Relaxed structures from a DFT study of the Al vacancy at the threading mixed (a+c) dislocation in AlN (P63mc)

They can include metastable forms and reference structures, such as a clean host or a free molecule. Learned potentials proposed many of the starting structures, and made any amorphous part.

The defect in the dipole's cell (Al335N336, charge -1), relaxed in r2SCAN:
671
Lattice="18.421 -18.8895 1.8583 18.7425 18.8895 -2.6399 0 0 9.9566" pbc="T T T"
N 21.322 8.98 -1.512
N 16.705 11.738 -1.47
N 22.892 11.655 -1.541
Al 27.53 7.21 -1.391
N 19.828 11.696 -1.423
N 15.288 14.499 -1.369
Al 25.951 9.848 -1.259
N 18.453 14.419 -1.254
N 21.545 14.377 -1.285
Al 13.499 9.942 -1.14
Al 26.139 4.587 -0.984
Al 29.417 4.598 -1.023
Al 15.119 7.203 -0.989
Al 24.464 7.205 -1.043
Al 22.884 9.871 -0.987
Al 24.459 12.521 -1.019
N 20.374 17.098 -0.99
N 17.293 17.157 -0.983
Al 18.274 7.212 -0.871
Al 21.388 7.199 -0.889
Al 16.658 9.919 -0.935
Al 19.792 9.894 -0.883
Al 15.134 12.656 -0.935
Al 16.853 4.515 -0.784
Al 23.088 4.513 -0.81
Al 18.293 12.602 -0.797
Al 21.401 12.571 -0.822
Al 34.459 1.004 -0.664
Al 27.991 1.994 -0.691
Al 19.988 4.516 -0.748
N 31.514 4.671 -0.748
Al 31.384 1.236 -0.61
Al 18.702 1.82 -0.56
Al 21.799 1.818 -0.57
Al 24.896 1.851 -0.619
Al 16.932 15.339 -0.616
Al 20.051 15.286 -0.587
Al 29.587 -0.524 -0.506
Al 23.606 -0.879 -0.349
Al 26.682 -0.807 -0.347
Al 33.114 3.763 -0.317
Al 18.883 18.013 -0.297
Al 25.472 -3.564 -0.079
Al 9.435 0.456 -0.07
N 30.389 -4.289 0.007
Al 6.537 0.781 0.047
Al 3.473 0.873 0.044
N 7.076 4.413 -0.023
Al 27.195 -6.239 0.208
Al 13.18 -3.675 0.229
Al 28.676 -3.418 0.169
N 8.827 7.094 0.308
Al 5.401 3.54 0.373
N 10.368 4.268 0.484
N 27.382 7.316 0.48
N 10.403 9.907 0.472
Al 30.355 -6.128 0.565
N 8.71 -4.664 0.627
Al 8.604 3.433 0.596
N 25.881 9.911 0.627
Al 11.765 -6.365 0.698
Al 7.179 6.206 0.696
N 11.965 7.109 0.664
N 7.173 -7.281 0.794
N 28.923 4.742 0.784
N 24.414 7.222 0.845
N 13.521 9.935 0.777
N 32.653 -1.595 0.927
N 25.973 4.586 0.881
Al 28.975 6.552 0.905
N 15.133 7.187 0.924
N 22.849 9.894 0.905
N 24.401 12.574 0.87
Al 10.259 -9.015 0.977
Al 10.264 -3.875 0.987
N 13.686 4.409 0.974
Al 10.357 6.122 1.049
N 18.279 7.204 1.033
N 21.374 7.2 1.007
N 16.667 9.917 0.972
N 19.782 9.903 1.017
N 15.154 12.657 0.975
Al 32.212 -3.403 1.102
N 16.868 4.493 1.124
N 23.046 4.504 1.088
Al 27.452 9.051 1.062
N 18.282 12.616 1.106
N 21.367 12.598 1.075
Al 8.74 -6.412 1.2
N 5.812 -4.576 1.163
N 34.494 1.037 1.235
N 28.035 1.942 1.203
N 19.989 4.502 1.154
Al 11.936 8.969 1.208
N 29.593 -0.816 1.293
N 31.429 1.302 1.287
N 12.506 1.613 1.336
N 15.619 1.764 1.325
N 18.722 1.8 1.343
N 21.82 1.799 1.332
N 24.928 1.829 1.287
N 20.005 15.319 1.315
N 16.898 15.353 1.291
Al 27.474 3.683 1.367
Al 13.56 6.257 1.428
Al 25.985 6.368 1.363
Al 24.407 8.996 1.394
Al 13.514 11.778 1.371
N 7.787 -1.965 1.495
N 23.623 -0.902 1.55
Al 15.078 9.019 1.47
Al 22.904 11.658 1.548
N 4.713 -1.835 1.596
N 11.324 -1.321 1.635
N 14.361 -0.989 1.638
N 17.451 -0.916 1.578
N 20.538 -0.909 1.552
N 26.691 -0.858 1.552
Al 34.243 -0.793 1.593
Al 12.168 3.439 1.55
N 33.28 3.825 1.572
Al 16.724 6.313 1.611
Al 22.937 6.306 1.575
Al 18.226 9.01 1.593
Al 21.335 8.99 1.57
Al 16.69 11.721 1.598
N 18.841 18.05 1.603
N 22.289 -14.389 1.691
N 19.143 -14.343 1.685
Al 7.372 -3.746 1.723
Al 15.334 3.584 1.729
Al 24.602 3.634 1.709
Al 19.851 6.309 1.655
Al 19.823 11.687 1.655
Al 15.252 14.444 1.687
N 16.024 -14.278 1.799
N 20.899 -11.691 1.846
N 19.248 -3.615 1.761
N 22.35 -3.62 1.752
N 25.483 -3.602 1.831
Al 31.259 -0.524 1.774
N 9.41 0.486 1.793
Al 18.467 3.613 1.795
Al 21.562 3.608 1.784
Al 18.427 14.393 1.817
Al 21.528 14.359 1.797
Al 18.81 -17.969 1.914
N 17.781 -11.653 1.912
N 24.059 -11.741 1.923
N 19.409 -8.997 1.934
N 22.535 -9.024 1.929
N 17.836 -6.31 1.949
N 20.934 -6.32 1.876
N 24.062 -6.326 1.93
N 16.179 -3.627 1.862
N 6.548 0.819 1.936
N 3.498 0.898 1.943
Al 26.571 0.97 1.936
Al 33.016 2.023 1.948
Al 4.379 -3.644 1.974
Al 14.136 0.838 2.017
Al 17.214 0.9 2.004
Al 20.308 0.904 1.998
Al 23.419 0.915 1.973
N 16.314 -8.987 2.091
N 25.685 -9.036 2.064
N 27.21 -6.282 2.119
N 13.154 -3.746 2.096
N 28.664 -3.54 2.079
Al 29.805 1.93 2.085
Al 17.264 17.117 2.09
Al 20.344 17.073 2.085
Al 20.679 -15.292 2.18
Al 17.556 -15.248 2.23
N 14.674 -11.635 2.158
N 14.776 -6.327 2.166
Al 19.03 -1.803 2.22
Al 22.12 -1.8 2.207
Al 25.216 -1.768 2.229
Al 28.324 -1.675 2.246
Al 11.17 0.527 2.18
Al 15.957 -1.819 2.286
Al 9.488 -1.495 2.334
Al 6.331 -1.017 2.272
Al 3.224 -0.923 2.32
N 5.429 3.575 2.28
Al 19.324 -12.585 2.404
Al 22.443 -12.619 2.405
N 13.252 -8.943 2.405
Al 17.743 -4.508 2.45
Al 20.82 -4.509 2.385
Al 23.942 -4.5 2.421
Al 12.905 -1.958 2.394
Al 16.239 -12.549 2.55
Al 20.962 -9.908 2.492
Al 19.397 -7.205 2.511
Al 22.502 -7.215 2.497
N 30.404 -6.155 2.485
N 8.615 3.435 2.484
N 11.675 -11.526 2.625
Al 17.871 -9.89 2.575
Al 24.091 -9.935 2.553
Al 25.642 -7.205 2.616
N 11.709 -6.32 2.576
Al 14.721 -4.542 2.645
Al 27.111 -4.439 2.586
Al 8.181 1.593 2.645
Al 5.094 1.744 2.642
Al 2.009 1.804 2.631
Al 31.927 4.625 2.6
N 7.21 6.225 2.607
Al 16.333 -7.21 2.668
Al 29.094 4.735 2.686
Al 27.239 -9.951 2.759
Al 14.798 -9.877 2.815
N 10.138 -3.642 2.757
N 30.45 3.584 2.817
N 28.96 6.535 2.785
Al 13.155 -12.582 2.874
N 10.19 -8.964 2.858
Al 28.796 -7.127 2.879
N 27.414 9.012 2.949
Al 13.294 -7.19 2.988
N 32.159 -3.46 2.979
Al 7.081 4.375 3.039
N 10.415 6.123 2.972
N 8.679 -6.341 3.079
Al 11.7 -4.535 3.094
Al 30.404 -4.308 3.073
N 11.97 8.955 3.125
Al 11.788 -9.812 3.247
N 27.616 3.76 3.297
N 13.588 6.241 3.34
N 25.958 6.332 3.256
N 24.373 8.975 3.284
N 13.542 11.781 3.289
Al 10.256 -7.223 3.447
N 12.148 3.452 3.442
Al 8.798 7.086 3.368
N 15.097 9.014 3.381
N 22.888 11.661 3.439
N 34.208 -0.767 3.487
N 16.721 6.299 3.517
N 22.908 6.282 3.471
N 18.226 9.007 3.497
N 21.318 8.982 3.467
Al 10.376 9.909 3.534
N 16.707 11.733 3.508
N 7.272 -3.654 3.591
N 31.266 -0.572 3.649
N 15.313 3.564 3.637
N 24.607 3.611 3.604
Al 10.424 4.3 3.574
N 19.831 6.292 3.556
Al 27.505 7.273 3.637
N 19.827 11.696 3.555
N 15.297 14.484 3.604
Al 8.828 -4.609 3.746
N 18.438 3.589 3.7
N 21.534 3.582 3.685
Al 11.948 7.125 3.724
Al 25.935 9.873 3.726
N 18.455 14.415 3.723
N 21.544 14.379 3.694
N 18.842 -17.947 3.815
N 26.491 0.981 3.831
N 33.04 2.058 3.85
Al 13.498 9.94 3.839
Al 7.209 -7.237 3.896
N 4.311 -3.595 3.867
N 14.109 0.806 3.913
N 17.178 0.869 3.904
N 20.264 0.876 3.899
N 23.362 0.885 3.873
Al 24.452 7.214 3.93
Al 32.616 -1.689 3.966
N 29.632 1.434 3.979
Al 13.665 4.454 4.035
Al 26.145 4.595 4.013
Al 15.118 7.202 3.99
Al 16.658 9.916 4.044
Al 22.877 9.877 3.993
Al 24.452 12.532 3.963
Al 15.136 12.648 4.045
N 17.293 17.143 3.993
N 20.373 17.098 3.988
N 20.714 -15.265 4.083
N 17.616 -15.221 4.123
N 18.99 -1.832 4.12
N 22.081 -1.829 4.109
N 25.179 -1.794 4.13
N 28.262 -1.682 4.133
N 11.154 0.56 4.056
Al 18.272 7.212 4.108
Al 21.383 7.201 4.09
Al 19.789 9.895 4.096
N 15.916 -1.854 4.183
N 9.427 -1.38 4.239
N 6.274 -0.96 4.176
N 3.172 -0.877 4.222
Al 16.851 4.515 4.195
Al 19.983 4.517 4.233
Al 23.071 4.523 4.178
Al 18.293 12.599 4.182
Al 21.398 12.573 4.157
N 19.342 -12.558 4.3
N 22.464 -12.594 4.308
Al 5.821 -4.588 4.262
N 17.704 -4.529 4.344
N 20.793 -4.527 4.285
N 23.927 -4.518 4.329
N 12.884 -2.011 4.273
Al 34.502 0.985 4.292
Al 27.915 2.112 4.312
N 16.262 -12.504 4.434
N 20.965 -9.894 4.392
N 19.378 -7.207 4.408
N 22.496 -7.219 4.401
Al 31.53 1.114 4.387
Al 12.507 1.679 4.406
Al 15.602 1.795 4.399
Al 18.701 1.819 4.418
Al 21.799 1.817 4.406
Al 24.889 1.851 4.35
Al 16.936 15.33 4.365
Al 20.05 15.286 4.392
Al 17.353 -17.034 4.524
N 17.864 -9.87 4.467
N 24.106 -9.927 4.462
N 25.654 -7.212 4.53
N 14.661 -4.571 4.529
N 27.11 -4.453 4.501
Al 29.574 -0.469 4.503
N 8.134 1.656 4.537
N 1.976 1.846 4.53
N 5.059 1.791 4.542
N 31.972 4.78 4.485
N 16.298 -7.208 4.556
Al 7.732 -2.035 4.595
Al 20.521 -0.889 4.63
Al 23.607 -0.877 4.63
Al 26.678 -0.79 4.628
N 27.267 -9.961 4.676
N 14.782 -9.846 4.697
Al 4.679 -1.863 4.674
Al 11.292 -1.205 4.73
Al 14.347 -0.947 4.714
Al 17.436 -0.891 4.656
Al 30.496 3.669 4.703
Al 18.88 18.012 4.681
Al 19.199 -14.371 4.759
Al 22.314 -14.417 4.762
N 13.185 -12.488 4.759
N 28.826 -7.146 4.799
Al 19.239 -3.596 4.839
Al 22.335 -3.599 4.826
Al 33.402 3.723 4.774
Al 16.136 -14.312 4.85
Al 20.918 -11.702 4.922
N 13.239 -7.207 4.872
Al 16.18 -3.601 4.946
Al 25.465 -3.56 4.902
Al 9.436 0.456 4.907
Al 24.057 -11.75 4.991
Al 17.832 -11.664 4.997
Al 19.425 -8.993 5.014
Al 22.532 -9.019 5.002
Al 17.846 -6.295 5.03
Al 20.931 -6.306 4.953
Al 24.049 -6.306 5.001
N 11.615 -4.614 4.963
N 30.38 -4.304 4.969
Al 6.54 0.782 5.025
Al 3.48 0.871 5.022
N 7.082 4.414 4.956
N 11.747 -9.823 5.123
Al 25.668 -9.029 5.132
Al 28.656 -3.461 5.116
Al 14.773 -11.632 5.215
Al 16.353 -8.98 5.172
Al 27.189 -6.246 5.19
Al 13.18 -3.672 5.207
N 10.198 -7.255 5.325
Al 14.803 -6.307 5.261
N 8.83 7.097 5.286
Al 5.411 3.54 5.352
Al 13.318 -8.956 5.511
Al 30.354 -6.131 5.542
N 10.37 4.269 5.464
N 27.51 7.207 5.516
N 10.405 9.912 5.451
N 8.709 -4.653 5.608
Al 8.608 3.434 5.576
N 11.967 7.111 5.642
N 25.916 9.87 5.609
Al 11.807 -11.565 5.736
Al 11.765 -6.357 5.675
N 29.183 4.501 5.696
Al 7.183 6.207 5.676
N 7.163 -7.26 5.777
N 24.452 7.2 5.817
N 13.522 9.938 5.756
N 24.413 12.559 5.85
N 32.632 -1.627 5.877
N 26.165 4.532 5.916
N 15.135 7.188 5.903
N 22.864 9.884 5.885
Al 10.256 -8.998 5.951
Al 10.265 -3.865 5.972
N 13.688 4.41 5.953
Al 10.359 6.123 6.028
Al 29.099 6.348 5.954
N 18.285 7.203 6.012
N 21.39 7.196 5.987
Al 27.498 8.993 6.034
N 16.67 9.917 5.951
N 19.788 9.901 5.996
N 15.156 12.66 5.955
N 5.808 -4.567 6.144
Al 32.225 -3.431 6.077
N 16.873 4.493 6.103
N 20.003 4.502 6.134
N 23.09 4.504 6.069
N 18.285 12.617 6.085
N 21.372 12.595 6.054
Al 8.738 -6.402 6.181
N 34.528 1.013 6.194
N 24.891 1.813 6.247
N 27.911 1.971 6.191
Al 11.937 8.971 6.187
N 31.537 1.236 6.252
N 12.506 1.613 6.314
N 15.618 1.764 6.303
N 18.72 1.801 6.321
N 21.813 1.799 6.307
Al 26.024 6.329 6.338
Al 13.515 11.782 6.35
N 20.006 15.319 6.294
N 16.899 15.356 6.272
N 17.332 -16.993 6.42
N 29.55 -0.524 6.354
Al 13.561 6.258 6.407
Al 15.079 9.02 6.449
Al 24.425 8.978 6.371
N 7.785 -1.96 6.475
N 20.536 -0.907 6.531
N 23.615 -0.901 6.53
N 26.663 -0.835 6.514
Al 12.169 3.44 6.529
Al 21.343 8.987 6.549
Al 22.91 11.651 6.526
N 4.711 -1.831 6.575
N 11.321 -1.324 6.613
N 14.359 -0.99 6.617
N 17.45 -0.915 6.557
Al 34.241 -0.81 6.558
Al 27.737 3.739 6.632
N 33.335 3.746 6.641
Al 16.727 6.314 6.59
Al 19.86 6.309 6.634
Al 22.96 6.303 6.557
Al 18.229 9.01 6.572
Al 16.691 11.723 6.578
Al 19.826 11.687 6.634
N 18.842 18.055 6.58
N 22.305 -14.388 6.668
N 16.147 -14.27 6.746
N 19.19 -14.338 6.657
Al 7.37 -3.74 6.703
N 19.25 -3.612 6.739
N 22.352 -3.619 6.731
Al 15.336 3.584 6.708
Al 24.674 3.624 6.657
N 30.209 3.702 6.653
Al 15.252 14.452 6.672
N 20.914 -11.687 6.823
N 16.179 -3.627 6.84
N 25.486 -3.592 6.81
Al 31.305 -0.559 6.785
N 9.411 0.488 6.77
Al 29.661 1.494 6.832
Al 18.475 3.614 6.773
Al 21.587 3.61 6.761
Al 18.428 14.395 6.797
Al 21.53 14.358 6.776
Al 18.829 -17.978 6.893
N 24.067 -11.737 6.902
N 17.817 -11.642 6.889
N 19.42 -8.99 6.912
N 22.541 -9.02 6.907
N 17.842 -6.302 6.926
N 20.938 -6.317 6.854
N 24.065 -6.322 6.907
N 6.549 0.822 6.915
N 3.501 0.9 6.922
Al 26.502 0.988 6.915
N 25.69 -9.029 7.044
Al 4.376 -3.639 6.954
N 28.679 -3.478 7.01
Al 14.135 0.838 6.995
Al 17.213 0.901 6.982
Al 20.305 0.908 6.976
Al 23.401 0.918 6.956
Al 33.065 1.958 6.97
N 14.762 -11.567 7.099
N 16.336 -8.966 7.063
N 14.778 -6.328 7.145
N 27.219 -6.261 7.101
N 13.153 -3.749 7.074
Al 17.265 17.129 7.068
Al 20.344 17.076 7.064
Al 17.636 -15.253 7.205
Al 20.706 -15.294 7.16
Al 19.03 -1.801 7.199
Al 22.117 -1.801 7.186
Al 25.21 -1.763 7.211
Al 28.297 -1.618 7.186
Al 11.171 0.527 7.159
Al 15.956 -1.819 7.265
Al 9.483 -1.485 7.312
Al 6.329 -1.013 7.252
Al 3.222 -0.921 7.299
N 5.43 3.576 7.26
Al 31.771 4.603 7.333
Al 19.348 -12.582 7.384
Al 22.454 -12.617 7.384
N 13.265 -8.952 7.395
Al 17.745 -4.503 7.428
Al 20.822 -4.507 7.363
Al 23.947 -4.497 7.4
Al 12.903 -1.96 7.373
Al 16.285 -12.537 7.515
Al 20.97 -9.904 7.47
Al 24.096 -9.931 7.532
Al 19.401 -7.201 7.489
Al 22.506 -7.212 7.475
N 30.404 -6.142 7.466
N 8.617 3.437 7.465
N 11.712 -11.575 7.604
Al 17.885 -9.881 7.552
Al 16.342 -7.198 7.646
Al 25.649 -7.194 7.595
N 11.712 -6.328 7.554
Al 14.721 -4.543 7.624
Al 27.134 -4.403 7.562
Al 8.181 1.595 7.624
Al 5.095 1.746 7.621
Al 2.011 1.804 7.611
N 7.211 6.226 7.585
Al 27.242 -9.947 7.738
N 10.14 -3.65 7.743
Al 14.836 -9.846 7.8
N 10.206 -8.982 7.829
Al 13.301 -12.444 7.874
Al 28.799 -7.12 7.859
N 29.024 6.262 7.859
N 27.442 8.965 7.912
Al 13.295 -7.196 7.968
N 32.163 -3.457 7.954
Al 7.081 4.376 8.019
N 10.415 6.124 7.95
N 8.686 -6.355 8.058
Al 11.701 -4.543 8.073
Al 30.421 -4.295 8.067
N 11.971 8.957 8.104
Al 11.789 -9.848 8.217
N 25.957 6.305 8.214
N 13.589 6.242 8.318
Al 8.798 7.087 8.346
N 24.383 8.962 8.259
N 13.543 11.784 8.266
Al 10.262 -7.241 8.423
N 12.148 3.452 8.421
N 15.097 9.015 8.359
N 34.213 -0.756 8.455
N 24.623 3.589 8.545
N 27.735 3.725 8.502
N 16.722 6.299 8.495
N 19.834 6.292 8.534
N 22.916 6.277 8.451
N 18.227 9.008 8.475
Al 10.377 9.911 8.512
N 7.275 -3.659 8.569
N 31.29 -0.561 8.642
N 15.314 3.564 8.615
Al 10.423 4.3 8.552
Al 8.828 -4.619 8.722
N 29.607 1.37 8.744
N 18.441 3.589 8.677
N 21.542 3.58 8.659
Al 11.949 7.125 8.702
N 18.85 -17.948 8.794
N 4.315 -3.6 8.846
N 26.479 0.963 8.825
N 32.979 2.034 8.849
Al 7.223 -7.262 8.87
N 14.109 0.805 8.891
N 17.178 0.869 8.882
N 20.265 0.876 8.879
N 23.363 0.887 8.862
Al 32.638 -1.65 8.986
N 11.154 0.559 9.034
Al 13.665 4.454 9.013
N 20.716 -15.264 9.065
N 17.621 -15.221 9.108
N 18.99 -1.832 9.098
N 22.079 -1.83 9.087
N 25.173 -1.798 9.113
N 28.23 -1.687 9.054
Al 5.825 -4.596 9.239
N 15.915 -1.856 9.161
N 9.426 -1.378 9.215
N 6.274 -0.961 9.154
N 3.173 -0.877 9.2
N 19.344 -12.56 9.282
N 22.465 -12.593 9.287
N 17.703 -4.53 9.323
N 20.793 -4.528 9.264
N 23.93 -4.519 9.307
N 12.884 -2.014 9.252
N 16.261 -12.516 9.409
N 17.863 -9.872 9.446
N 20.965 -9.895 9.371
N 24.107 -9.925 9.44
N 19.377 -7.207 9.387
N 22.497 -7.219 9.379
Al 12.506 1.678 9.384
Al 15.603 1.795 9.378
Al 17.359 -17.038 9.505
N 16.298 -7.212 9.537
N 25.658 -7.208 9.507
N 14.66 -4.576 9.508
N 27.133 -4.438 9.479
N 8.133 1.656 9.516
N 1.965 1.846 9.509
N 5.055 1.791 9.52
Al 7.733 -2.037 9.572
Al 17.435 -0.892 9.634
Al 20.52 -0.89 9.608
Al 19.196 -14.373 9.744
Al 22.314 -14.416 9.743
N 13.213 -12.462 9.723
N 27.269 -9.959 9.654
N 14.788 -9.859 9.69
Al 4.68 -1.865 9.652
Al 11.291 -1.205 9.709
Al 14.346 -0.948 9.693
N 28.83 -7.143 9.777
Al 19.239 -3.597 9.817
Al 22.337 -3.6 9.804
Al 16.134 -14.314 9.877
Al 20.918 -11.702 9.901
N 13.236 -7.22 9.85
Al 20.93 -6.307 9.931
N 11.619 -4.623 9.942
Al 16.179 -3.603 9.925
Al 17.827 -11.668 9.974
Al 24.057 -11.749 9.97
Al 19.424 -8.995 9.993
Al 22.532 -9.019 9.981
Al 17.845 -6.297 10.01
Al 24.05 -6.306 9.98
N 11.733 -9.864 10.095
Al 25.669 -9.027 10.109
Al 14.776 -11.648 10.226
Al 16.353 -8.983 10.158
Al 14.799 -6.314 10.239
N 10.202 -7.271 10.303
Al 13.305 -8.975 10.481
Al 11.799 -11.61 10.712
N 17.301 -16.993 11.402
